Relaxed structures: amorphous Ni68N26Ti6

A learned potential made each cell by melting and quenching, and DFT then relaxed it at 0 K.

A cell of the glass, with its volume free (26 N, 68 Ni and 6 Ti atoms), relaxed in r2SCAN:
100
Lattice="10.1227 0 0 0 10.1227 0 0 0 10.1227" pbc="T T T"
N 7.743 4.209 0.431
Ni 0.112 5.802 0.397
Ni 8.619 0.126 0.547
Ni 6.875 5.786 0.649
Ni 0.821 0.812 0.815
N 4.203 8.643 0.807
Ni 2.448 5.477 0.945
Ni 6.331 1.038 0.999
Ni 0.374 8.463 1.18
N 7.05 7.466 1.334
Ni 6.546 3.411 1.487
N 2.579 3.626 1.542
Ni 3.082 1.797 1.616
Ni 0.687 3.598 1.6
Ni 5.227 7.224 1.795
Ti 2.728 7.863 1.834
Ni 4.281 4.351 2.003
Ni 8.648 4.632 2.003
N 7.751 0.486 2.081
N 3.726 6.169 2.089
Ni 8.684 7.158 2.108
Ni 8.618 2.117 2.305
Ni 6.858 8.999 2.302
Ni 4.433 9.837 2.26
Ni 1.926 9.861 2.686
Ni 5.158 2.025 2.906
Ni 0.589 5.737 2.875
Ni 9.329 9.869 2.973
Ni 0.655 1.729 3.132
N 5.691 3.741 3.122
Ni 6.38 5.486 3.064
Ni 2.26 3.544 3.517
Ni 0.614 7.975 3.55
Ni 7.091 0.837 3.759
Ni 3.044 5.944 3.772
Ni 9.678 3.74 4.001
Ni 3.381 1.162 4.067
Ni 7.257 3.354 4.068
Ni 8.631 5.948 4.173
N 6.957 6.694 4.338
Ni 5.208 7.398 4.328
N 1.834 1.943 4.449
Ni 5.187 9.804 4.503
Ni 4.543 3.984 4.579
Ni 7.713 8.333 4.636
Ni 2.875 8.355 4.717
N 8.468 10.044 4.757
Ni 9.038 1.665 4.999
Ni 1.392 0.228 5.05
N 2.951 4.691 5.188
N 0.94 8.582 5.238
Ni 1.128 4.962 5.306
Ni 5.524 2.006 5.38
Ni 6.355 5.394 5.457
Ni 10.03 7.195 5.787
N 4.21 7.756 5.856
Ni 1.044 2.427 5.972
Ni 3.976 5.978 6.147
Ni 7.249 0.29 6.16
N 5.371 0.388 6.239
Ni 9.545 9.581 6.192
Ni 3.561 0.114 6.443
Ni 7.619 3.029 6.509
Ni 8.416 5.6 6.653
Ni 5.672 8.604 6.69
N 0.164 5.657 6.809
Ni 2.842 3.894 6.917
Ni 1.523 8.699 7.004
N 6.87 4.742 7.068
Ni 5.225 3.959 7.291
Ni 8.01 8.119 7.276
Ni 1.873 6.15 7.4
Ni 5.7 1.49 7.675
N 1.577 2.701 7.741
Ni 3.611 7.846 7.705
Ni 8.767 1.118 7.84
Ti 0.104 3.996 7.867
Ni 6.111 6.297 7.877
N 8.59 2.942 8.126
N 2.85 9.553 8.054
Ni 9.8 6.828 8.206
Ti 1.428 0.837 8.305
N 6.617 7.988 8.419
N 3.968 3.84 8.619
Ni 7.303 4.213 8.778
Ni 9.768 9.117 8.805
Ni 3.796 5.642 8.865
Ni 6.786 9.795 8.855
N 9.822 0.786 9.367
N 5.595 1.017 9.446
Ni 1.851 7.322 9.514
Ni 5.153 7.757 9.52
Ti 2.348 3.231 9.595
Ti 3.9 0.014 9.664
Ni 5.109 2.815 9.675
N 0.403 4.015 9.841
N 0.038 7.536 9.8
Ni 7.91 7.809 9.849
N 2.419 1.295 10.003
Ti 9.015 2.719 10.031

A cell of the glass, with its volume free (26 N, 68 Ni and 6 Ti atoms), relaxed in r2SCAN:
100
Lattice="10.106 0 0 0 10.106 0 0 0 10.106" pbc="T T T"
Ni 2.701 6.779 0.104
N 2.674 0.354 0.278
N 1.266 3.387 0.392
Ni 8.061 3.742 0.532
Ni 7.094 1.226 0.738
Ni 4.298 1.077 0.845
N 5.125 8.185 0.83
Ni 7.658 8.92 0.782
Ni 4.12 5.022 0.901
Ni 0.432 7.777 0.948
Ni 3.478 8.885 0.864
Ni 5.679 3.123 1.314
Ni 0.112 2.498 1.543
Ni 2.639 2.857 1.463
N 7.508 7.191 1.49
Ni 1.34 0.049 1.629
N 9.956 6.118 1.731
Ni 6.731 5.476 1.83
N 3.032 6.287 1.839
N 7.313 0.085 2.099
N 4.122 3.687 2.137
N 7.347 3.792 2.184
Ni 9.126 0.32 2.309
N 0.146 8.958 2.399
Ni 1.416 6.341 2.664
Ti 5.95 7.748 2.718
Ni 5.633 0.295 2.786
Ti 9.138 4.661 2.843
Ti 8.875 7.525 2.921
Ni 3.32 7.706 2.95
Ni 4.252 2.258 3.231
Ni 3.306 4.955 3.201
Ni 3.147 0.095 3.346
Ni 6.802 2.517 3.341
N 0.106 3.12 3.369
N 4.517 8.987 3.521
Ni 1.303 1.742 3.598
N 5.961 5.976 3.592
Ni 1.21 8.63 3.907
N 7.344 8.272 4.066
Ni 7.693 0.02 4.21
N 8.85 5.956 4.303
N 2.917 1.579 4.385
Ni 8.954 2.294 4.46
Ti 5.46 4.363 4.554
N 7.285 1.655 4.884
Ni 2.469 6.541 4.944
Ni 0.729 3.828 5.038
N 3.675 5.023 5.065
Ti 7.13 6.588 5.123
Ni 3.162 3.218 5.172
Ni 3.827 8.802 5.219
Ni 10.071 0.379 5.29
Ni 5.518 1.598 5.274
N 0.094 8.717 5.401
Ni 0.048 6.871 5.452
Ni 6.279 8.82 5.592
Ni 8.574 4.609 5.698
N 1.186 5.433 5.779
N 6.73 4.732 5.972
Ni 3.134 0.914 6.053
Ni 1.633 8.768 6.433
Ni 8.64 8.82 6.444
Ni 7.664 0.966 6.524
N 5.709 7.32 6.609
Ni 2.807 5.064 6.741
Ni 9.475 2.649 6.886
Ni 6.772 3.223 6.978
N 3.479 9.432 7.024
Ni 5.3 0.03 7.226
Ni 4.464 2.728 7.232
Ni 0.35 4.956 7.317
Ni 2.084 2.801 7.411
Ni 6.271 5.71 7.499
Ni 8.684 6.593 7.519
Ti 4.055 7.626 7.62
Ni 10.023 0.377 7.754
N 0.619 2.029 8.018
Ni 6.758 8.036 7.982
N 0.597 8.778 8.034
Ni 8.265 4.533 8.373
N 2.733 6.142 8.361
Ni 1.062 7.039 8.41
Ni 3.469 0.436 8.645
Ni 4.225 5.076 8.576
Ni 7.542 10.084 8.646
Ni 7.957 2.215 8.769
Ni 5.713 1.626 8.919
Ni 9.181 8.371 8.952
Ni 10.021 3.271 9.235
Ni 6.089 3.985 9.238
Ni 1.921 4.649 9.309
Ni 3.8 2.931 9.451
Ni 1.501 9.237 9.497
Ni 1.557 1.651 9.635
Ni 5.507 9.349 9.646
Ni 7.658 6.556 9.824
Ni 5.295 6.817 9.807
Ni 9.393 0.63 10.063
Ni 9.777 5.61 10.056

A cell of the glass, with its volume free (26 N, 68 Ni and 6 Ti atoms), relaxed in r2SCAN:
100
Lattice="10.1041 0 0 0 10.1041 0 0 0 10.1041" pbc="T T T"
Ti 1.214 6.608 0.183
Ni 1.53 1.464 0.349
Ni 7.077 2.113 0.27
Ni 5.104 0.616 0.355
Ni 9.241 0.97 0.431
N 3.383 1.367 0.396
Ni 7.883 7.458 0.381
N 3.084 5.889 0.515
Ni 10.045 3.402 0.605
Ti 4.116 7.591 0.587
N 9.675 7.958 0.705
N 2.467 8.556 0.697
Ni 6.348 4.269 0.786
N 7.502 5.701 0.843
Ni 0.842 9.302 0.757
Ni 5.969 8.792 1.511
Ni 3.139 10.036 1.654
Ni 2.977 2.462 1.917
Ni 8.775 9.142 1.924
Ni 5.35 2.555 2.035
Ni 2.807 5.1 2.171
Ni 6.553 6.594 2.192
Ni 6.87 0.764 2.251
N 9.682 3.881 2.317
Ni 8.752 2.323 2.36
Ni 8.031 4.704 2.421
N 1.375 6.266 2.376
Ni 2.221 7.906 2.396
N 4.031 3.802 2.545
Ni 0.653 0.641 2.674
Ni 5.456 4.717 3.206
Ni 4.504 7.624 3.161
Ni 0.973 2.978 3.26
Ni 0.103 5.353 3.297
N 5.692 1.492 3.483
Ni 8.609 7.006 3.476
Ni 4.879 9.981 3.552
Ni 6.874 8.644 3.769
N 8.702 8.815 3.785
Ni 2.739 1.123 3.912
N 5.691 6.44 3.879
Ni 0.442 8.514 3.922
Ni 8.541 0.6 4.026
Ni 6.86 2.803 3.98
Ni 2.043 6.372 4.146
N 1.528 9.947 4.118
Ni 3.296 3.716 4.193
Ni 2.882 8.732 4.545
Ni 9.016 3.624 4.612
Ni 4.2 5.983 4.941
Ni 4.753 1.873 5.059
N 0.577 2.94 5.083
N 7.35 4.006 5.429
Ti 7.167 6.124 5.359
Ni 0 6.697 5.454
Ni 5.143 8.212 5.513
Ni 1.069 4.576 5.641
Ni 8.873 8.992 5.681
Ni 6.432 0.108 5.809
N 8.215 0.765 5.86
Ni 2.074 2.34 5.871
Ni 5.547 4.081 5.859
Ni 1.315 10.083 5.911
Ni 9.75 1.811 6.206
Ni 7.296 2.34 6.366
Ni 3.299 4.421 6.528
Ni 2.344 6.536 6.505
Ni 3.78 10.089 6.466
N 8.856 6.068 6.569
N 6.451 7.486 6.669
N 5.199 1.095 6.76
Ni 8.548 4.329 6.982
Ni 5.138 6.203 7.101
Ni 4.067 2.377 7.374
Ni 0.783 8.255 7.53
N 9.07 8.631 7.484
Ni 8.251 0.211 7.634
N 2.183 9.757 7.551
Ni 0.159 5.894 7.826
Ni 8.026 7.125 7.888
Ni 3.179 8.262 8.047
Ti 5.818 8.658 8.112
Ni 0.752 0.72 8.177
N 2.939 3.6 8.244
Ni 6.109 1.283 8.332
Ti 1.004 3.515 8.269
Ni 6.433 3.808 8.291
N 1.841 6.803 8.292
Ni 8.576 2.427 8.563
Ni 3.26 0.501 8.832
N 4.661 7.218 8.791
Ti 3.556 5.418 8.859
N 0.127 2.04 9.349
Ni 9.289 8.864 9.252
Ni 6.192 6.138 9.415
N 5.249 4.45 9.471
Ni 8.523 5.045 9.501
N 0.345 4.929 9.572
Ni 4.347 2.858 9.776
Ni 7.224 9.838 9.931

A cell of the glass, with its volume free (26 N, 68 Ni and 6 Ti atoms), relaxed in r2SCAN:
100
Lattice="10.0847 0 0 0 10.0847 0 0 0 10.0847" pbc="T T T"
Ni 8.093 6.057 0.841
Ni 2.837 6.177 0.772
N 1.766 2.041 0.95
Ni 7.543 9.136 0.903
Ni 0.746 0.216 0.958
Ni 8.99 3.787 1.019
N 8.978 0.138 1.089
N 9.826 6.623 1.132
Ni 2.311 3.808 1.151
Ni 6.516 3.967 1.238
N 5.697 8.632 1.207
N 6.316 5.847 1.437
N 2.254 9.302 1.611
N 6.015 2.206 1.692
Ni 1.033 7.952 1.688
Ni 2.955 0.926 1.843
Ni 7.818 1.431 1.765
Ni 5.581 0.375 1.863
Ni 4.314 2.821 2.079
Ni 3.893 8.492 2.072
Ni 0.833 5.579 2.176
Ni 4.55 5.379 2.289
N 9.112 2.697 2.413
N 2.67 5.222 2.374
Ni 0.767 2.154 2.59
Ti 6.298 7.386 2.62
Ni 9.261 9.446 2.749
Ni 9.106 6.903 2.982
Ni 9.479 4.181 3.437
N 4.499 7.123 3.416
N 7.844 8.332 3.482
Ni 2.016 9.464 3.48
Ni 6.175 2.452 3.56
Ni 2.035 4.027 3.615
Ni 2.484 6.692 3.624
Ni 4.31 0.7 3.883
Ni 7.189 4.803 3.851
Ni 8.549 2.096 4.019
N 5.523 4.139 4.177
Ni 2.277 1.724 4.433
N 8.704 5.66 4.412
Ti 7.135 9.95 4.366
Ni 4.048 3.224 4.666
Ni 0.12 0.579 4.849
Ni 4.973 5.782 4.817
Ni 0.249 8.249 4.808
Ni 0.389 5.762 4.874
N 2.084 8.26 4.892
Ti 4.129 8.281 4.92
Ni 7.972 7.305 5.111
N 5.344 9.842 5.133
N 8.441 0.848 5.395
Ni 0.403 3.171 5.569
Ni 2.413 4.523 5.85
Ni 6.092 3.928 5.911
Ni 5.256 1.451 5.99
N 1.306 1.578 5.952
Ni 8.385 5.029 6.141
Ni 2.148 9.809 6.072
N 4.62 6.915 6.283
Ni 1.942 7.036 6.252
Ni 8.002 2.366 6.38
Ni 6.004 9.136 6.738
Ni 8.584 9.667 6.722
Ni 2.548 2.334 7.032
Ni 9.504 7.34 6.976
N 6.29 2.523 7.135
Ti 6.362 6.501 7.187
Ni 0.484 5.259 7.284
Ni 4.174 5.27 7.306
Ni 0.15 1.348 7.377
N 2.286 5.527 7.388
Ti 3.863 8.056 7.826
Ni 4.66 2.96 7.895
N 2.726 9.619 7.944
Ni 4.074 0.682 8.1
Ni 6.622 1.001 8.087
Ni 9.245 3.619 8.1
Ni 0.981 9.144 8.131
Ni 6.819 4.094 8.19
N 9.306 8.711 8.174
N 5.792 8.125 8.393
Ni 8.458 5.815 8.509
Ni 7.608 8.241 8.586
Ni 2.371 4.234 8.673
N 5.522 5.341 8.654
Ni 1.793 6.793 8.701
N 9.388 1.985 8.852
Ni 8.995 0.215 9.273
Ni 7.801 2.396 9.613
N 3.406 7.338 9.586
Ni 5.486 9.574 9.621
Ni 3.082 2.11 9.694
Ni 0.688 2.709 9.727
Ni 9.728 7.724 9.734
Ni 4.518 4.326 9.887
Ni 0.308 5.288 9.917
Ni 2.805 9.168 9.908
Ni 5.478 1.948 10.03
Ti 5.385 6.917 9.994

A cell of the glass, with its volume free (26 N, 68 Ni and 6 Ti atoms), relaxed in r2SCAN:
100
Lattice="10.129 0 0 0 10.129 0 0 0 10.129" pbc="T T T"
Ni 2.304 4.196 0.013
Ni 0.133 0.794 0.212
Ni 6.585 5.855 0.44
Ni 4.542 4.545 0.673
N 7.596 8.248 0.745
Ni 8.758 6.816 0.787
N 3.14 5.7 0.87
Ni 3.809 1.924 1.048
Ni 9.23 2.831 1.119
Ni 0.299 4.895 1.18
Ni 1.689 6.805 1.321
Ni 4.331 7.161 1.342
Ni 1.437 2.473 1.439
N 6.251 4.292 1.406
Ni 0.251 8.715 1.386
Ni 2.234 10.115 1.381
N 3.675 8.94 1.613
N 6.527 0.902 1.739
Ni 8.006 4.791 2.052
Ti 7.826 9.736 2.084
Ni 6.795 7.372 2.172
Ni 2.652 4.859 2.414
Ni 0.152 0.721 2.619
Ti 6.068 2.569 2.573
N 8.559 3.186 2.738
N 0.966 7.722 2.704
Ni 5.573 5.35 2.786
Ti 4.855 9.954 2.797
N 4.292 1.775 2.852
Ni 9.688 6.566 2.983
N 1.1 2.16 3.204
Ni 2.642 8.336 3.154
N 6.431 8.795 3.254
Ti 0.218 3.949 3.657
Ti 2.859 2.626 3.848
N 8.87 10.121 3.836
Ni 0.21 8.865 3.894
Ti 8.373 1.94 4.192
N 2.178 4.473 4.172
Ni 7.555 6 4.237
Ni 5.394 7.467 4.219
Ni 7.871 8.449 4.288
N 6.495 2.28 4.44
N 3.982 8.793 4.405
Ni 3.876 5.258 4.524
N 5.725 5.594 4.618
N 9.56 5.705 4.599
Ni 2.757 10.087 4.984
Ni 0.748 1.398 5.11
N 9.664 2.928 5.286
Ni 1.251 5.69 5.36
N 2.564 1.687 5.541
Ni 6.035 3.82 5.468
Ni 3.144 7.53 5.534
Ni 9.399 7.188 5.622
Ni 8.72 4.487 5.704
Ni 6.616 1.024 5.779
Ni 8.994 9.983 5.759
Ni 4.873 9.333 5.927
Ni 0.982 8.995 6.085
Ni 6.279 6.058 6.344
Ni 4.195 1.658 6.383
N 2.709 5.944 6.455
Ni 7.285 8.22 6.645
Ni 4.052 4.737 6.845
Ni 8.982 2.326 6.871
N 6.33 9.771 6.877
N 4.957 3.198 6.953
Ni 1.83 2.143 7.143
Ni 1.662 7.165 7.441
Ni 2.794 9.662 7.45
Ni 9.757 5.553 7.515
Ni 6.349 2.38 7.74
Ni 7.588 4.306 7.715
Ni 9.603 8.178 7.67
Ni 0.225 0.416 7.821
Ni 1.875 4.779 7.78
Ni 7.736 0.203 7.872
N 6.245 7.101 7.905
Ni 4.546 7.816 7.875
Ni 5.106 0.216 8.126
Ni 7.906 6.637 8.521
N 2.194 3.15 8.622
Ni 5.456 5.564 8.583
N 2.844 8.196 8.553
Ni 4.144 2.933 8.723
Ni 0.392 3.119 9.043
N 9.044 0.524 9.074
Ni 8.325 2.182 9.152
Ni 1.353 8.883 9.348
Ni 2.352 1.284 9.358
Ni 3.039 6.531 9.373
Ni 0.348 6.61 9.429
N 4.244 1.059 9.575
Ni 6.292 8.164 9.589
Ni 8.79 4.668 9.656
Ni 8.838 8.944 9.702
Ni 6.551 3.537 9.879
Ni 3.911 9.262 9.905
Ni 6.059 1.211 10.087

A cell of the glass, with its volume free (26 N, 68 Ni and 6 Ti atoms), relaxed in r2SCAN:
100
Lattice="10.0608 0 0 0 10.0608 0 0 0 10.0608" pbc="T T T"
N 6.134 7.557 -0.001
N 1.43 5.384 0.189
Ni 1.296 3.541 0.288
Ni 8.425 0.324 0.425
N 2.303 2.011 0.512
Ni 3.221 0.466 0.584
Ni 3.203 5.237 0.641
Ni 0.742 1.148 0.714
Ni 3.07 8.145 0.805
Ni 7.706 4.563 0.876
Ni 7.831 7.109 0.867
Ni 5.342 8.946 0.854
Ni 5.622 6.092 1.088
Ti 5.195 3.45 1.186
Ni 7.653 2.269 1.398
N 9.848 9.714 1.418
N 5.968 1.636 1.697
Ni 1.175 6.618 1.684
Ni 9.694 3.439 1.95
N 6.368 4.708 2.119
N 3.69 4.254 2.163
Ni 1.39 9.197 2.241
Ni 2.431 2.68 2.266
Ni 6.822 0.217 2.377
N 2.572 7.719 2.509
Ni 9.193 8.238 2.456
Ni 4.47 1.208 2.679
Ni 9.02 5.734 2.683
N 7.777 7.063 2.691
Ni 9.356 0.819 2.787
Ni 3.577 6.149 2.852
Ni 3.984 8.853 2.868
N 0.901 3.409 3.238
Ni 7.442 3.735 3.297
Ni 6.454 6 3.539
Ni 1.11 5.127 3.609
Ni 6.98 8.328 3.692
N 3.216 1.89 3.871
Ti 4.289 3.735 3.99
Ni 2.441 0.269 4.164
Ni 2.111 7.783 4.291
Ni 9.577 2.957 4.351
N 4.776 5.643 4.436
Ni 5.408 9.934 4.415
Ni 0.004 9.263 4.473
Ni 7.806 0.319 4.696
N 9.474 1.034 4.663
Ni 9.856 6.821 4.67
Ni 1.917 2.993 4.767
Ni 4.797 7.477 4.783
N 7.873 3.231 5.011
Ni 2.938 5.583 5.135
Ni 6.395 2.235 5.208
Ni 8.31 4.976 5.265
N 6.176 8.609 5.443
Ni 4.042 1.6 5.501
Ni 0.814 1.026 5.823
Ni 7.545 7.327 5.847
N 4.992 3.294 5.949
N 9.583 8.142 5.894
Ni 0.708 4.896 6.041
Ni 3.54 9.233 6.066
Ti 5.689 5.131 6.17
Ni 8.674 2.02 6.37
Ni 1.211 8.752 6.532
Ni 6.187 0.095 6.654
Ni 3.23 3.714 6.765
N 2.299 5.34 6.803
N 7.715 5.711 6.877
Ni 8.636 9.4 6.896
N 4.323 0.504 7.057
Ni 3.228 6.949 7.106
Ni 5.559 7.872 7.079
Ni 2.586 1.048 7.448
Ni 0.931 2.762 7.399
Ti 9.582 6.824 7.426
Ni 5.152 2.185 7.601
Ni 8.983 4.37 7.659
N 4.965 6.189 7.705
N 8.25 2.754 8.02
N 0.992 7.992 8.218
Ni 0.17 0.703 8.318
Ni 7.571 1.11 8.332
Ni 1.579 4.775 8.354
Ni 4.518 9.635 8.587
Ti 6.965 6.113 8.666
Ni 4.75 4.671 8.804
Ni 2.176 9.223 8.828
N 8.72 9.698 8.753
Ni 6.844 3.434 8.946
Ni 6.971 8.895 9.012
Ni 3.176 2.67 9.095
N 8.724 6.929 9.237
N 5.054 2.888 9.322
Ni 1.953 6.862 9.286
Ni 4.488 7.191 9.254
Ni 9.217 2.778 9.549
Ti 9.92 8.411 9.84
Ni 9.687 5.443 9.933
Ni 5.677 1.156 9.998
